Relaxed surfaces of PtNiAl2 (Fm-3m)

Miller indices refer to the conventional cell with roughly a = 6.0 Å. A slab's termination, or an adsorbate's site, needn't be the most stable one. Unless it was free, the lattice is the bulk crystal's, which may come from another functional.

A (110) slab (8 Al, 4 Ni and 4 Pt atoms), relaxed in RPBE:
16
Lattice="4.272 0 0 0 6.0415 0 0 0 20.628" pbc="T T F"
Al 2.136 1.521 7.055
Al 2.136 4.521 7.055
Pt 0 0 7.173
Ni 0 3.021 7.264
Al 0 1.496 9.208
Al 0 4.546 9.208
Ni 2.136 0 9.336
Pt 2.136 3.021 9.304
Pt 0 0 11.324
Ni 0 3.021 11.292
Al 2.136 1.525 11.42
Al 2.136 4.517 11.42
Ni 2.136 0 13.364
Pt 2.136 3.021 13.455
Al 0 1.5 13.573
Al 0 4.542 13.573

A (110) slab with H added as an adsorbate (16 Al, 1 H, 8 Ni and 8 Pt atoms), relaxed in RPBE with the first 16 atoms held:
33
Lattice="4.272 6.0415 0 -4.272 6.0415 0 0 0 20.628" pbc="T T F"
Al -2.136 4.521 5.805
Al 2.136 4.521 5.805
Al -2.136 7.563 5.805
Al 2.136 7.563 5.805
Pt 0 0 5.923
Pt 0 6.042 5.923
Ni 0 3.021 6.014
Ni 0 9.062 6.014
Al 0 1.496 7.958
Al 0 4.546 7.958
Al 0 7.537 7.958
Al 0 10.587 7.958
Pt -2.136 3.021 8.054
Pt 2.136 3.021 8.054
Ni -2.136 6.042 8.086
Ni 2.136 6.042 8.086
Ni 0.001 3.016 10.045
Ni 0.001 9.067 10.045
Al 2.158 4.535 10.15
Pt -4.217 6.042 10.107
Pt 0.014 6.042 10.08
Al 2.158 7.548 10.15
Al -2.114 4.511 10.197
Al -2.114 7.572 10.197
Ni 2.169 6.042 12.103
Pt 2.13 3.091 12.204
Ni -2.092 6.042 12.225
Pt 2.13 8.993 12.204
Al 0.019 1.51 12.339
Al -0.006 4.539 12.314
Al -0.006 7.544 12.314
Al 0.019 10.573 12.339
H -0.947 6.042 13.348

A (110) slab with H added as an adsorbate (16 Al, 1 H, 8 Ni and 8 Pt atoms), relaxed in RPBE with the first 16 atoms held:
33
Lattice="4.272 6.0415 0 -4.272 6.0415 0 0 0 20.628" pbc="T T F"
Al -2.136 4.521 5.805
Al 2.136 4.521 5.805
Al -2.136 7.563 5.805
Al 2.136 7.563 5.805
Pt 0 0 5.923
Pt 0 6.042 5.923
Ni 0 3.021 6.014
Ni 0 9.062 6.014
Al 0 1.496 7.958
Al 0 4.546 7.958
Al 0 7.537 7.958
Al 0 10.587 7.958
Pt -2.136 3.021 8.054
Pt 2.136 3.021 8.054
Ni -2.136 6.042 8.086
Ni 2.136 6.042 8.086
Ni -0.006 3.01 10.066
Pt -0.013 6.037 10.096
Pt 4.25 6.047 10.089
Al -2.147 7.557 10.145
Ni -0.016 9.058 10.058
Al -2.153 4.54 10.174
Al 2.124 4.492 10.188
Al 2.116 7.579 10.18
Ni 2.111 5.994 12.125
Pt -2.15 3.099 12.223
Ni -2.154 6.126 12.188
Al -0.126 1.493 12.284
Al 0.001 4.537 12.342
Al 0.068 7.554 12.293
Pt -2.137 8.987 12.263
Al -0.044 10.567 12.332
H -2.643 7.408 13.204

A (110) slab with H added as an adsorbate (16 Al, 1 H, 8 Ni and 8 Pt atoms), relaxed in RPBE with the first 16 atoms held:
33
Lattice="4.272 6.0415 0 -4.272 6.0415 0 0 0 20.628" pbc="T T F"
Al -2.136 4.521 5.805
Al 2.136 4.521 5.805
Al -2.136 7.563 5.805
Al 2.136 7.563 5.805
Pt 0 0 5.923
Pt 0 6.042 5.923
Ni 0 3.021 6.014
Ni 0 9.062 6.014
Al 0 1.496 7.958
Al 0 4.546 7.958
Al 0 7.537 7.958
Al 0 10.587 7.958
Pt -2.136 3.021 8.054
Pt 2.136 3.021 8.054
Ni -2.136 6.042 8.086
Ni 2.136 6.042 8.086
Ni -0.078 3.021 10.082
Pt -0.024 6.037 10.073
Pt 4.249 6.046 10.073
Ni 0.05 9.062 10.109
Al -2.162 4.522 10.195
Al 2.116 4.505 10.16
Al -2.156 7.578 10.16
Al 2.11 7.561 10.195
Ni 2.093 5.983 12.118
Ni -2.179 6.1 12.118
Pt 2.078 3.021 12.212
Al -0.046 1.497 12.313
Al -0.046 4.545 12.313
Al -0.056 7.538 12.331
Al -0.056 10.586 12.331
Pt 2.063 9.062 12.353
H -1.979 3.021 13.948
